Relaxed structures: R-3m B13C2(0001) on Fm-3m Cu(111)

3 cells of B13C2(0001) on 16 of Cu(111), with [01-10] along [10-1]; the film is strained by +3.3% and +3.3% in the plane and −1.0% along its normal. The learned potential PET-MAD placed the film on the substrate, for up to three pairs of terminations. DFT then relaxed up to 6 Å on each side of the interface, with the rest of the substrate held and the rest of the film rigid, and the same atoms of each slab alone.

The interface (117 B, 18 C and 96 Cu atoms), relaxed in r2SCAN+rVV10:
231
Lattice="10.0957 0 0 -5.0479 8.7432 0 0 0 35.84" pbc="T T F"
Cu 1.262 0.724 6.625
Cu 3.787 0.724 6.625
Cu 6.31 0.724 6.625
Cu 8.834 0.724 6.625
Cu 0.001 2.909 6.625
Cu 2.524 2.909 6.625
Cu 5.048 2.909 6.625
Cu 7.572 2.909 6.625
Cu -1.261 5.095 6.625
Cu 1.262 5.095 6.625
Cu 3.786 5.095 6.625
Cu 6.31 5.095 6.625
Cu -2.523 7.281 6.625
Cu 0.001 7.281 6.625
Cu 2.525 7.281 6.625
Cu 5.048 7.281 6.625
Cu 0 1.452 8.653
Cu 2.524 1.452 8.653
Cu 5.048 1.452 8.653
Cu 7.572 1.452 8.653
Cu -1.262 3.638 8.653
Cu 1.262 3.638 8.653
Cu 3.786 3.638 8.653
Cu 6.31 3.638 8.653
Cu -2.524 5.824 8.653
Cu 0 5.824 8.653
Cu 2.524 5.824 8.653
Cu 5.048 5.824 8.653
Cu -3.786 8.009 8.653
Cu -1.262 8.009 8.653
Cu 1.262 8.009 8.653
Cu 3.786 8.009 8.653
Cu 0.005 0.002 10.685
Cu 2.529 0.002 10.685
Cu 5.053 0.002 10.685
Cu 7.577 0.002 10.685
Cu -1.257 2.188 10.685
Cu 1.267 2.188 10.685
Cu 3.791 2.188 10.685
Cu 6.315 2.188 10.685
Cu -2.519 4.374 10.685
Cu 0.005 4.374 10.685
Cu 2.529 4.374 10.685
Cu 5.053 4.374 10.685
Cu -3.781 6.559 10.685
Cu -1.257 6.559 10.685
Cu 1.267 6.559 10.685
Cu 3.791 6.559 10.685
Cu 1.291 0.735 12.732
Cu 6.328 0.727 12.729
Cu 8.858 0.722 12.741
Cu 0.045 2.917 12.714
Cu 2.549 2.914 12.746
Cu 5.063 2.911 12.733
Cu 7.6 2.908 12.71
Cu -1.235 5.106 12.733
Cu 3.793 5.099 12.739
Cu 6.338 5.1 12.724
Cu -2.508 7.288 12.728
Cu 0.019 7.287 12.743
Cu 2.556 7.287 12.741
Cu 5.064 7.284 12.735
Cu 3.803 0.732 12.757
Cu 1.275 5.111 12.769
Cu -1.189 3.633 14.723
Cu 6.375 3.612 14.737
Cu 7.589 1.443 14.774
Cu 0.05 1.475 14.766
Cu 2.552 1.456 14.848
Cu 5.099 1.464 14.815
Cu 3.827 3.634 14.812
Cu 1.339 3.664 14.822
Cu -2.474 5.841 14.79
Cu 5.084 5.796 14.776
Cu 2.559 5.861 14.826
Cu -3.755 8.041 14.77
Cu -1.26 7.994 14.797
Cu 1.309 7.998 14.77
Cu 3.859 8.011 14.845
Cu 0.008 5.855 14.86
Cu 8.775 2.199 16.736
Cu -2.426 4.327 16.715
Cu -3.769 6.659 16.749
Cu 0.029 8.684 16.739
Cu 5.258 4.19 16.799
Cu 0.094 4.38 16.824
Cu 2.543 8.668 16.837
Cu 2.589 0.004 16.922
Cu 0.141 0.108 16.895
Cu 3.853 2.117 16.88
Cu 1.339 2.268 16.911
Cu 2.609 4.486 16.905
Cu 1.266 6.544 16.939
Cu 3.875 6.575 16.894
Cu -1.259 6.553 17.15
Cu 6.35 2.031 17.152
B 8.829 0.737 18.241
B 3.848 3.616 18.249
B -3.011 5.561 18.199
B 0.292 3.354 18.646
B 5.415 0.587 18.696
B 0.315 1.579 18.719
B 3.859 5.406 18.71
B 5.433 6.305 18.689
B 0.352 7.56 18.655
B -1.162 8.453 18.656
B -1.232 2.508 18.787
B 5.418 4.519 18.846
C -1.891 5.494 19.347
C 3.243 2.622 19.37
C 3.214 8.456 19.364
B 4.023 1.218 19.683
B 1.614 2.582 19.677
B -1.069 4.092 19.678
B -1.05 6.912 19.671
B 4.007 7.052 19.688
B 1.607 8.434 19.683
B 9.057 1.065 19.92
B 4.013 3.981 19.939
B 6.614 5.49 19.887
B 5.764 1.195 20.301
B 0.698 4.085 20.253
B 0.709 6.918 20.286
B 5.714 7.023 20.335
B -1.9 8.43 20.286
B 0.748 1.104 20.377
B 8.199 2.63 20.393
B 3.152 5.556 20.359
B 5.761 4.005 20.466
C 6.573 2.583 20.642
C 1.512 5.497 20.585
C -3.521 8.407 20.607
B 4.348 0.618 21.36
B 0.942 2.614 21.384
B -0.698 3.575 21.384
B 4.322 6.496 21.409
B -0.693 7.504 21.358
B 0.915 8.424 21.358
B -0.657 1.722 21.472
B 4.353 4.633 21.5
B 5.946 5.544 21.488
B 6.574 2.574 22.084
B 1.496 5.514 22.056
B -3.505 8.423 22.066
B 8.792 0.639 22.696
B 3.742 1.697 22.668
B 2.15 2.635 22.67
B 3.736 3.547 22.704
B -1.299 4.623 22.672
B -2.902 5.554 22.697
B -1.305 6.464 22.668
B 3.733 7.545 22.677
B 2.14 8.457 22.668
C 6.573 2.63 23.494
C 1.525 5.544 23.494
C -3.523 8.458 23.494
B 2.345 1.141 23.749
B 7.398 1.209 23.748
B 4.929 2.625 23.749
B 2.35 4.124 23.748
B 7.393 4.056 23.749
B -0.119 5.539 23.749
B -2.697 7.038 23.748
B 2.345 6.97 23.749
B 4.929 8.454 23.749
B 4.067 1.134 24.36
B 9.122 1.205 24.358
B 1.488 2.635 24.358
B -0.981 4.049 24.36
B 4.074 4.12 24.358
B 6.536 5.549 24.358
B -0.974 7.034 24.358
B 4.067 6.963 24.36
B 1.488 8.464 24.358
C -0.153 2.629 24.616
C 4.895 5.543 24.616
C -0.153 8.458 24.616
B 7.721 0.649 25.424
B 2.671 1.699 25.425
B 4.285 2.63 25.426
B 2.674 3.563 25.424
B -2.377 4.614 25.425
B -0.763 5.545 25.426
B -2.374 6.477 25.424
B 2.671 7.528 25.425
B 4.285 8.459 25.426
B -0.159 2.641 26.033
B 4.889 5.555 26.033
B -0.159 8.47 26.033
B 2.067 0.652 26.709
B 7.117 1.696 26.709
B 5.495 2.631 26.71
B 7.115 3.567 26.709
B 2.069 4.611 26.709
B 0.448 5.546 26.71
B 2.067 6.481 26.709
B -2.979 7.525 26.709
B -4.6 8.46 26.71
C -0.157 2.634 27.474
C 4.891 5.548 27.474
C -0.157 8.463 27.474
B 5.694 1.109 27.759
B 0.645 1.24 27.753
B 8.334 2.631 27.759
B 0.646 4.023 27.759
B 5.693 4.155 27.753
B 3.286 5.546 27.759
B 5.694 6.937 27.759
B 0.645 7.069 27.753
B -1.762 8.46 27.759
B 7.469 1.087 28.399
B 2.42 1.261 28.398
B 4.793 2.631 28.393
B 2.421 4.002 28.399
B 7.468 4.176 28.398
B -0.255 5.545 28.393
B -2.627 6.916 28.399
B 2.42 7.09 28.398
B 4.793 8.46 28.393
C 3.211 2.633 28.516
C -1.837 5.547 28.516
C 3.211 8.462 28.516
B 1.058 0.532 29.271
B 6.107 1.818 29.276
B 7.517 2.634 29.277
B 6.105 3.446 29.271
B 1.059 4.733 29.276
B 2.469 5.548 29.277
B 1.057 6.361 29.271
B -3.989 7.647 29.276
B -2.579 8.463 29.277

The strained slab of R-3m B13C2(0001) alone (117 B and 18 C atoms), relaxed in r2SCAN+rVV10:
135
Lattice="10.0957 0 0 -5.0479 8.7432 0 0 0 24" pbc="T T F"
B 2.113 2.216 6.549
B -1.648 4.391 6.546
B 3.876 7.415 6.495
B 0.497 1.939 6.873
B -1.096 2.844 6.866
B 0.333 7.697 6.943
B -1.061 8.491 6.947
B 5.372 0.556 6.952
B 5.288 4.912 7.042
B 3.832 5.734 6.952
B 5.34 6.582 6.955
B 0.37 3.575 7.214
C 3.277 8.479 7.432
C 3.184 2.673 7.478
C -1.821 5.547 7.475
B 9.107 1.152 7.772
B 3.952 4.096 7.803
B -1.005 6.96 7.811
B 1.652 8.499 7.809
B 4.027 1.265 7.86
B 6.659 5.635 7.856
B 1.593 2.735 8.128
B -0.966 4.202 8.135
B 4.05 7.116 8.169
B 5.795 1.273 8.486
B 8.238 2.63 8.547
B 5.77 4.089 8.48
B 0.748 7 8.482
B -1.883 8.488 8.496
B 0.688 1.169 8.554
B 3.159 5.564 8.595
B 5.822 7.105 8.6
B 0.77 4.25 8.68
C 6.604 2.69 8.787
C -3.501 8.537 8.818
C 1.562 5.64 8.859
B -0.674 7.551 9.541
B 0.953 8.504 9.537
B 4.375 0.683 9.553
B -0.695 1.711 9.56
B 4.364 4.619 9.576
B 6.007 5.58 9.589
B 0.919 2.65 9.71
B -0.682 3.571 9.71
B 4.403 6.466 9.683
B 6.582 2.671 10.263
B 1.553 5.669 10.298
B -3.473 8.52 10.275
B 8.797 0.642 10.874
B 3.768 1.716 10.867
B 2.163 2.65 10.915
B 3.756 3.558 10.879
B -1.288 4.647 10.917
B -2.864 5.569 10.882
B -1.272 6.504 10.863
B 3.764 7.552 10.908
B 2.15 8.484 10.862
C 6.594 2.654 11.701
C 1.546 5.569 11.701
C -3.502 8.483 11.701
B 2.366 1.166 11.956
B 7.42 1.234 11.955
B 4.95 2.649 11.956
B 2.372 4.149 11.955
B 7.414 4.08 11.956
B -0.098 5.564 11.956
B 2.366 6.995 11.956
B -2.676 7.063 11.955
B 4.95 8.478 11.956
B 4.088 1.159 12.568
B 9.143 1.23 12.565
B 1.509 2.66 12.565
B -0.959 4.073 12.568
B 4.095 4.144 12.565
B 6.557 5.574 12.565
B 4.088 6.988 12.568
B -0.953 7.059 12.565
B 1.51 8.488 12.565
C -0.132 2.653 12.824
C 4.916 5.568 12.824
C -0.132 8.482 12.824
B 7.743 0.673 13.631
B 2.693 1.724 13.632
B 4.306 2.655 13.633
B 2.695 3.588 13.631
B -2.355 4.638 13.632
B -0.742 5.569 13.633
B -2.353 6.502 13.631
B 2.693 7.553 13.632
B 4.306 8.484 13.633
B -0.138 2.665 14.24
B 4.91 5.58 14.24
B -0.138 8.494 14.24
B 2.089 0.677 14.916
B 7.138 1.721 14.916
B 5.517 2.656 14.917
B 7.136 3.591 14.916
B 2.09 4.636 14.916
B 0.469 5.571 14.917
B 2.089 6.505 14.916
B -2.958 7.55 14.916
B -4.579 8.485 14.917
C -0.136 2.659 15.681
C 4.912 5.573 15.681
C -0.135 8.487 15.681
B 5.716 1.133 15.966
B 0.667 1.265 15.96
B 8.355 2.656 15.966
B 0.668 4.048 15.966
B 5.715 4.179 15.96
B 3.307 5.571 15.966
B 5.716 6.962 15.966
B 0.667 7.094 15.96
B -1.741 8.485 15.966
B 7.49 1.112 16.606
B 2.442 1.286 16.605
B 4.815 2.656 16.601
B 2.442 4.026 16.606
B 7.489 4.2 16.605
B -0.233 5.57 16.601
B -2.606 6.941 16.606
B 2.442 7.115 16.605
B 4.815 8.484 16.601
C 3.233 2.658 16.723
C -1.815 5.572 16.723
C 3.233 8.486 16.723
B 1.079 0.557 17.478
B 6.128 1.843 17.483
B 7.538 2.658 17.485
B 6.127 3.471 17.478
B 1.08 4.757 17.483
B 2.491 5.573 17.485
B 1.079 6.385 17.478
B -3.968 7.672 17.483
B -2.557 8.487 17.485

The interface (117 B, 18 C and 96 Cu atoms), relaxed in r2SCAN+rVV10:
231
Lattice="10.0957 0 0 -5.0479 8.7432 0 0 0 35.84" pbc="T T F"
Cu 1.262 0.724 6.501
Cu 3.787 0.724 6.501
Cu 6.31 0.724 6.501
Cu 8.834 0.724 6.501
Cu 0.001 2.909 6.501
Cu 2.524 2.909 6.501
Cu 5.048 2.909 6.501
Cu 7.572 2.909 6.501
Cu -1.261 5.095 6.501
Cu 1.262 5.095 6.501
Cu 3.786 5.095 6.501
Cu 6.31 5.095 6.501
Cu -2.523 7.281 6.501
Cu 0.001 7.281 6.501
Cu 2.525 7.281 6.501
Cu 5.048 7.281 6.501
Cu 0 1.452 8.528
Cu 2.524 1.452 8.528
Cu 5.048 1.452 8.528
Cu 7.572 1.452 8.528
Cu -1.262 3.638 8.528
Cu 1.262 3.638 8.528
Cu 3.786 3.638 8.528
Cu 6.31 3.638 8.528
Cu -2.524 5.824 8.528
Cu 0 5.824 8.528
Cu 2.524 5.824 8.528
Cu 5.048 5.824 8.528
Cu -3.786 8.009 8.528
Cu -1.262 8.009 8.528
Cu 1.262 8.009 8.528
Cu 3.786 8.009 8.528
Cu 0.005 0.002 10.561
Cu 2.529 0.002 10.561
Cu 5.053 0.002 10.561
Cu 7.577 0.002 10.561
Cu -1.257 2.188 10.561
Cu 1.267 2.188 10.561
Cu 3.791 2.188 10.561
Cu 6.315 2.188 10.561
Cu -2.519 4.374 10.561
Cu 0.005 4.374 10.561
Cu 2.529 4.374 10.561
Cu 5.053 4.374 10.561
Cu -3.781 6.559 10.561
Cu -1.257 6.559 10.561
Cu 1.267 6.559 10.561
Cu 3.791 6.559 10.561
Cu 1.263 0.704 12.614
Cu 3.804 0.745 12.589
Cu 6.319 0.72 12.607
Cu 8.834 0.718 12.586
Cu 0.031 2.894 12.627
Cu 2.541 2.929 12.607
Cu 5.062 2.919 12.61
Cu 7.594 2.912 12.608
Cu -1.231 5.086 12.605
Cu 1.278 5.097 12.599
Cu 3.811 5.116 12.621
Cu 6.341 5.088 12.59
Cu -2.52 7.306 12.619
Cu -0.007 7.282 12.621
Cu 2.522 7.273 12.611
Cu 5.088 7.278 12.613
Cu 2.501 1.458 14.594
Cu 7.585 1.474 14.643
Cu -2.456 5.859 14.593
Cu 3.829 7.949 14.594
Cu -0.043 1.364 14.652
Cu 5.112 1.451 14.657
Cu -1.171 3.598 14.682
Cu 6.323 3.601 14.657
Cu 1.291 3.662 14.683
Cu 3.815 3.697 14.668
Cu 0.053 5.805 14.673
Cu 2.527 5.8 14.684
Cu 5.179 5.795 14.653
Cu 1.238 7.967 14.676
Cu -1.258 8.107 14.65
Cu -3.754 8.005 14.821
Cu 3.804 2.178 16.499
Cu -2.501 4.376 16.505
Cu -1.137 6.72 16.546
Cu 2.565 8.735 16.496
Cu 1.091 2.175 16.555
Cu 3.908 6.386 16.56
Cu 5.108 0.039 16.904
Cu 2.49 0.079 16.926
Cu 6.339 2.185 16.888
Cu 8.808 2.178 16.896
Cu 2.483 4.287 16.91
Cu 5.086 4.317 16.891
Cu -0.01 4.463 16.915
Cu 1.389 6.536 16.921
Cu -3.653 6.568 16.924
Cu 5.035 8.635 16.933
B 2.048 2.203 18.315
B -1.617 5.925 18.314
B 3.425 7.237 18.311
B 8.492 0.266 18.366
B 3.561 1.307 18.374
B 3.572 3.102 18.364
B -1.603 4.155 18.373
B 6.944 5.046 18.373
B 1.893 8.101 18.371
C 1.283 5.118 18.974
C -3.764 8.031 18.981
C 6.33 2.201 19.144
B 2.118 0.659 19.288
B 2.116 3.747 19.286
B -0.321 5.081 19.288
B 2.053 6.525 19.284
B -2.994 6.623 19.292
B 4.727 8.068 19.29
B 7.115 0.841 19.383
B 4.76 2.201 19.381
B 7.117 3.562 19.378
B 1.244 2.203 19.895
B 3.827 6.54 19.893
B -1.222 6.606 19.896
B 3.851 0.685 19.967
B 8.885 0.812 19.965
B -1.21 3.592 19.967
B 3.85 3.719 19.963
B 6.258 5.107 19.966
B 1.209 8.037 19.966
C -0.37 2.201 20.218
C 4.634 5.141 20.217
C -0.414 8.004 20.218
B 7.479 0.211 21.032
B 2.435 1.268 20.994
B 4.036 2.202 21.031
B 2.438 3.127 20.99
B 7.478 4.185 21.035
B -1.012 5.109 20.991
B -2.622 6.035 20.992
B 2.424 7.102 20.993
B 4.034 8.036 20.989
B -0.369 2.201 21.669
B 4.631 5.143 21.668
B -0.417 8.002 21.669
B 1.811 0.209 22.271
B 6.857 1.279 22.293
B 5.263 2.201 22.295
B 6.861 3.117 22.291
B 1.808 4.19 22.272
B 0.214 5.118 22.274
B 1.818 6.033 22.27
B -3.233 7.107 22.272
B 5.262 8.025 22.274
C -0.4 2.198 23.093
C 4.648 5.113 23.093
C -0.4 8.027 23.093
B 5.468 0.71 23.348
B 0.425 0.778 23.347
B 8.052 2.194 23.348
B 0.42 3.624 23.348
B 5.473 3.693 23.347
B 3.004 5.108 23.348
B 5.468 6.539 23.348
B 0.425 6.607 23.347
B -2.044 8.022 23.348
B 7.19 0.703 23.96
B 2.149 0.774 23.958
B 4.611 2.204 23.957
B 2.142 3.618 23.96
B 7.197 3.689 23.958
B -0.437 5.118 23.957
B -2.906 6.532 23.96
B 2.149 6.603 23.958
B 4.611 8.033 23.957
C 2.97 2.198 24.216
C -2.078 5.112 24.216
C 2.97 8.026 24.216
B 0.749 0.203 25.009
B 5.803 1.274 25.012
B 7.396 2.205 25.011
B 5.797 3.117 25.009
B 0.755 4.188 25.012
B 2.348 5.119 25.011
B 0.749 6.032 25.009
B 5.803 7.103 25.012
B -2.7 8.034 25.011
B 2.877 2.207 25.632
B -2.171 5.121 25.632
B 2.877 8.036 25.632
B 8.653 2.2 26.219
B 3.605 5.115 26.219
B -1.443 8.029 26.219
B 5.16 0.246 26.332
B 0.111 1.234 26.332
B 0.112 3.16 26.332
B 5.159 4.149 26.332
B 5.16 6.074 26.332
B 0.111 7.063 26.332
C 2.849 2.197 27.072
C -2.199 5.112 27.072
C 2.849 8.026 27.072
B 8.78 0.649 27.298
B 3.733 0.829 27.296
B 3.732 3.564 27.298
B -1.314 3.743 27.296
B -1.315 6.478 27.298
B 3.733 6.658 27.296
B 1.247 2.196 27.438
B 6.295 5.111 27.438
B 1.247 8.025 27.438
B 7.859 2.198 27.691
B 2.811 5.112 27.691
B -2.237 8.027 27.691
B 0.371 0.635 28.078
B 5.421 0.842 28.076
B 5.418 3.55 28.078
B 0.373 3.757 28.076
B 0.371 6.464 28.078
B 5.421 6.671 28.076
C 6.317 2.197 28.418
C 1.269 5.111 28.418
C -3.779 8.025 28.418
B 3.908 0.143 28.934
B 8.951 1.339 28.931
B 0.293 2.196 28.866
B -1.14 3.057 28.934
B 3.904 4.253 28.931
B 5.341 5.11 28.866
B 3.908 5.971 28.934
B -1.144 7.167 28.931
B 0.293 8.025 28.866
B 7.532 2.203 29.386
B 2.484 5.118 29.386
B -2.564 8.032 29.386

The strained slab of R-3m B13C2(0001) alone (117 B and 18 C atoms), relaxed in r2SCAN+rVV10:
135
Lattice="10.0957 0 0 -5.0479 8.7432 0 0 0 24" pbc="T T F"
B 8.471 0.095 6.492
B 3.424 1.397 6.491
B 2.027 2.203 6.493
B 3.424 3.009 6.492
B -1.624 4.311 6.491
B 7.075 5.117 6.493
B -1.624 5.924 6.492
B 3.424 7.226 6.491
B 2.027 8.032 6.493
C 6.324 2.203 7.245
C 1.276 5.117 7.245
C -3.772 8.031 7.245
B 2.072 0.668 7.374
B 7.12 0.823 7.377
B 4.73 2.203 7.375
B 7.121 3.582 7.374
B 2.072 3.737 7.377
B -0.317 5.117 7.375
B 2.072 6.497 7.374
B -2.976 6.651 7.377
B 4.73 8.031 7.375
B 3.84 0.677 8.014
B 8.887 0.814 8.014
B 1.197 2.202 8.015
B -1.208 3.591 8.014
B 3.839 3.729 8.014
B 6.245 5.116 8.015
B 3.84 6.506 8.014
B -1.208 6.643 8.014
B 1.197 8.031 8.015
C -0.407 2.203 8.306
C 4.641 5.117 8.306
C -0.407 8.031 8.306
B 7.458 0.238 9.07
B 2.411 1.251 9.069
B 4.057 2.202 9.069
B 2.41 3.152 9.07
B 7.459 4.165 9.069
B -0.99 5.117 9.069
B -2.638 6.066 9.07
B 2.411 7.08 9.069
B 4.057 8.031 9.069
B -0.407 2.203 9.763
B 4.641 5.118 9.763
B -0.407 8.032 9.763
B 1.813 0.215 10.367
B 6.859 1.274 10.368
B 5.252 2.204 10.369
B 6.861 3.129 10.367
B 1.811 4.188 10.368
B 0.204 5.119 10.369
B 1.813 6.043 10.367
B -3.237 7.102 10.368
B 5.252 8.033 10.369
C -0.404 2.202 11.184
C 4.644 5.117 11.184
C -0.404 8.031 11.184
B 5.464 0.714 11.439
B 0.421 0.782 11.438
B 8.048 2.198 11.44
B 0.416 3.628 11.439
B 5.469 3.697 11.438
B 3 5.112 11.44
B 5.464 6.543 11.439
B 0.421 6.611 11.438
B -2.048 8.026 11.44
B 2.145 0.778 12.049
B 4.607 2.208 12.048
B 7.193 3.693 12.049
B -0.441 5.122 12.048
B 2.145 6.607 12.049
B 4.607 8.037 12.048
B 7.186 0.707 12.051
B 2.138 3.622 12.051
B -2.91 6.536 12.051
C 2.966 2.202 12.307
C -2.082 5.116 12.307
C 2.966 8.03 12.307
B 0.745 0.207 13.101
B 5.799 1.278 13.103
B 7.392 2.209 13.103
B 5.793 3.121 13.101
B 0.751 4.192 13.103
B 2.344 5.123 13.103
B 0.745 6.036 13.101
B 5.799 7.107 13.103
B -2.704 8.037 13.103
B 2.873 2.211 13.723
B -2.175 5.125 13.723
B 2.873 8.04 13.723
B 8.649 2.204 14.31
B 3.601 5.119 14.31
B -1.447 8.033 14.31
B 5.155 0.25 14.423
B 0.107 1.238 14.423
B 0.107 3.164 14.423
B 5.155 4.153 14.423
B 5.155 6.079 14.423
B 0.107 7.067 14.423
C 2.845 2.201 15.163
C -2.203 5.116 15.163
C 2.845 8.03 15.163
B 8.776 0.653 15.389
B 3.729 0.833 15.387
B 3.728 3.568 15.389
B -1.319 3.747 15.387
B -1.32 6.482 15.389
B 3.729 6.662 15.387
B 1.243 2.2 15.529
B 6.291 5.115 15.529
B 1.243 8.029 15.529
B 7.855 2.202 15.782
B 2.807 5.116 15.782
B -2.241 8.031 15.782
B 0.366 0.639 16.169
B 5.417 0.847 16.167
B 5.414 3.554 16.169
B 0.369 3.761 16.167
B 0.366 6.468 16.169
B 5.417 6.675 16.167
C 6.313 2.201 16.509
C 1.265 5.115 16.509
C -3.783 8.03 16.509
B 3.903 0.147 17.025
B 8.947 1.343 17.022
B 0.289 2.2 16.958
B -1.145 3.061 17.025
B 3.899 4.257 17.022
B 5.337 5.114 16.958
B 3.903 5.975 17.025
B -1.148 7.171 17.022
B 0.289 8.029 16.958
B 7.528 2.207 17.477
B 2.48 5.122 17.477
B -2.568 8.036 17.477

The interface (117 B, 18 C and 96 Cu atoms), relaxed in r2SCAN+rVV10:
231
Lattice="10.0957 0 0 -5.0479 8.7432 0 0 0 35.84" pbc="T T F"
Cu 1.262 0.724 6.68
Cu 3.787 0.724 6.68
Cu 6.31 0.724 6.68
Cu 8.834 0.724 6.68
Cu 0.001 2.909 6.68
Cu 2.524 2.909 6.68
Cu 5.048 2.909 6.68
Cu 7.572 2.909 6.68
Cu -1.261 5.095 6.68
Cu 1.262 5.095 6.68
Cu 3.786 5.095 6.68
Cu 6.31 5.095 6.68
Cu -2.523 7.281 6.68
Cu 0.001 7.281 6.68
Cu 2.525 7.281 6.68
Cu 5.048 7.281 6.68
Cu 0 1.452 8.708
Cu 2.524 1.452 8.708
Cu 5.048 1.452 8.708
Cu 7.572 1.452 8.708
Cu -1.262 3.638 8.708
Cu 1.262 3.638 8.708
Cu 3.786 3.638 8.708
Cu 6.31 3.638 8.708
Cu -2.524 5.824 8.708
Cu 0 5.824 8.708
Cu 2.524 5.824 8.708
Cu 5.048 5.824 8.708
Cu -3.786 8.009 8.708
Cu -1.262 8.009 8.708
Cu 1.262 8.009 8.708
Cu 3.786 8.009 8.708
Cu 0.005 0.002 10.741
Cu 2.529 0.002 10.741
Cu 5.053 0.002 10.741
Cu 7.577 0.002 10.741
Cu -1.257 2.188 10.741
Cu 1.267 2.188 10.741
Cu 3.791 2.188 10.741
Cu 6.315 2.188 10.741
Cu -2.519 4.374 10.741
Cu 0.005 4.374 10.741
Cu 2.529 4.374 10.741
Cu 5.053 4.374 10.741
Cu -3.781 6.559 10.741
Cu -1.257 6.559 10.741
Cu 1.267 6.559 10.741
Cu 3.791 6.559 10.741
Cu 1.281 0.712 12.762
Cu 3.812 0.742 12.773
Cu 6.337 0.723 12.805
Cu 8.852 0.709 12.774
Cu 0.003 2.926 12.763
Cu 2.552 2.927 12.777
Cu 5.059 2.939 12.796
Cu 7.577 2.889 12.795
Cu -1.262 5.087 12.796
Cu 1.264 5.113 12.782
Cu 3.781 5.131 12.795
Cu 6.33 5.101 12.785
Cu -2.48 7.282 12.811
Cu 0.018 7.316 12.788
Cu 2.519 7.282 12.812
Cu 5.086 7.281 12.797
Cu 2.498 1.436 14.777
Cu 0.035 1.5 14.753
Cu 5.134 1.5 14.822
Cu 1.318 3.635 14.787
Cu 5.096 5.803 14.841
Cu -0.047 5.897 14.786
Cu 3.81 7.926 14.816
Cu 7.688 1.349 14.88
Cu -1.308 3.572 14.86
Cu 3.808 3.742 14.859
Cu 6.357 3.664 14.854
Cu -2.512 5.821 14.889
Cu 2.422 5.811 14.92
Cu -3.673 7.981 14.891
Cu 1.279 8.017 14.949
Cu -1.199 8.144 14.871
Cu 0.038 0.123 16.642
Cu 3.676 2.199 16.638
Cu 0.032 4.395 16.604
Cu 6.635 2.21 16.787
Cu 3.753 6.28 16.804
Cu -1.436 6.859 16.818
Cu 1.241 2.249 16.906
Cu 5.214 0.215 17.096
Cu 5.224 4.195 17.08
Cu 6.148 6.539 17.076
Cu 1.01 6.582 17.138
Cu 2.6 8.465 17.086
Cu -2.395 4.571 17.151
Cu 2.437 0.153 17.392
Cu -1.131 2.189 17.36
Cu 2.501 4.292 17.363
B 4.06 1.344 18.448
B -0.848 5.819 18.423
B -4.492 8.074 18.436
B 9.139 0.259 18.451
B 5.511 2.225 18.463
B 4.05 3.123 18.456
B 4.032 7.331 18.503
B -0.821 4.105 18.56
B 0.625 4.949 18.564
B 6.243 5.13 18.648
B 1.248 8.074 18.657
B 0.663 3.137 18.887
B 3.409 0.197 19.506
B 6.881 2.227 19.539
B 3.444 6.076 19.54
B -1.586 7.101 19.493
B -3.172 8.058 19.503
B 8.461 1.331 19.584
B -1.652 3.082 19.604
B 3.438 4.255 19.573
B 1.926 5.149 19.601
C 1.17 2.326 20.141
C 6.273 5.15 20.146
C 1.22 8.062 20.154
B 1.999 0.878 20.493
B -3.003 6.554 20.527
B -0.409 8.052 20.53
B 7.069 0.732 20.563
B -0.438 2.229 20.631
B 2.059 3.668 20.626
B 7.064 3.738 20.562
B 4.648 5.164 20.556
B 2.045 6.67 20.567
B 8.799 0.735 21.223
B 3.754 0.827 21.161
B 6.213 2.237 21.198
B -1.305 3.726 21.232
B 3.78 3.664 21.218
B 1.193 5.165 21.228
B -1.28 6.567 21.177
B 3.775 6.655 21.202
B -3.877 8.081 21.162
C 4.579 2.231 21.455
C -0.46 5.148 21.456
C 4.591 8.068 21.456
B 2.345 0.287 22.202
B -2.687 7.148 22.214
B -1.081 8.074 22.217
B 7.398 1.307 22.251
B -1.091 2.235 22.284
B 7.394 3.173 22.251
B 2.378 4.234 22.278
B 3.987 5.16 22.251
B 2.374 6.1 22.252
B 4.578 2.248 22.899
B -0.47 5.162 22.899
B 4.578 8.077 22.899
B 6.791 0.265 23.531
B 1.753 1.324 23.53
B 0.143 2.242 23.535
B 1.743 3.179 23.531
B 6.801 4.238 23.53
B 5.191 5.156 23.535
B -3.305 6.094 23.531
B 1.753 7.153 23.53
B 0.143 8.07 23.535
C 4.577 2.249 24.33
C -0.471 5.163 24.33
C 4.577 8.078 24.33
B 0.349 0.76 24.585
B 5.402 0.829 24.584
B 2.933 2.244 24.585
B 0.355 3.743 24.584
B 5.397 3.675 24.585
B -2.115 5.158 24.585
B 0.349 6.589 24.585
B 5.402 6.657 24.584
B 2.933 8.073 24.585
B 2.071 0.753 25.197
B 7.126 0.825 25.194
B -0.508 2.254 25.194
B 2.078 3.739 25.194
B 7.119 3.668 25.197
B 4.54 5.168 25.194
B 2.071 6.582 25.197
B -2.97 6.653 25.194
B -0.508 8.083 25.194
C 7.945 2.248 25.524
C 2.897 5.163 25.524
C -2.151 8.077 25.524
B 5.742 0.242 26.23
B 0.69 1.345 26.231
B 2.259 2.25 26.23
B 0.694 3.156 26.23
B 5.738 4.259 26.231
B -2.789 5.165 26.23
B 5.742 6.071 26.23
B 0.69 7.174 26.231
B 2.258 8.079 26.23
B 7.941 2.254 26.981
B 2.893 5.169 26.981
B -2.155 8.083 26.981
B 0.046 0.223 27.437
B 5.094 1.353 27.44
B 3.549 2.244 27.438
B 5.094 3.137 27.437
B 0.046 4.267 27.44
B -1.498 5.159 27.438
B 0.046 6.052 27.437
B 5.094 7.181 27.44
B 3.549 8.073 27.438
C 7.946 2.241 28.435
C 2.898 5.155 28.435
C -2.15 8.07 28.435
B 3.725 0.765 28.483
B 8.771 0.81 28.479
B 6.288 2.243 28.482
B -1.323 3.679 28.483
B 3.723 3.724 28.479
B 1.24 5.158 28.482
B -1.324 6.638 28.479
B 3.725 6.593 28.483
B -3.808 8.072 28.482
B 5.507 0.631 28.901
B 0.469 0.943 28.9
B 2.717 2.243 28.9
B 0.459 3.546 28.901
B 5.516 3.857 28.9
B -2.33 5.158 28.9
B 5.507 6.46 28.901
B 0.469 6.772 28.9
B 2.717 8.072 28.9
C 1.215 2.245 29.192
C 6.263 5.16 29.192
C 1.215 8.074 29.192
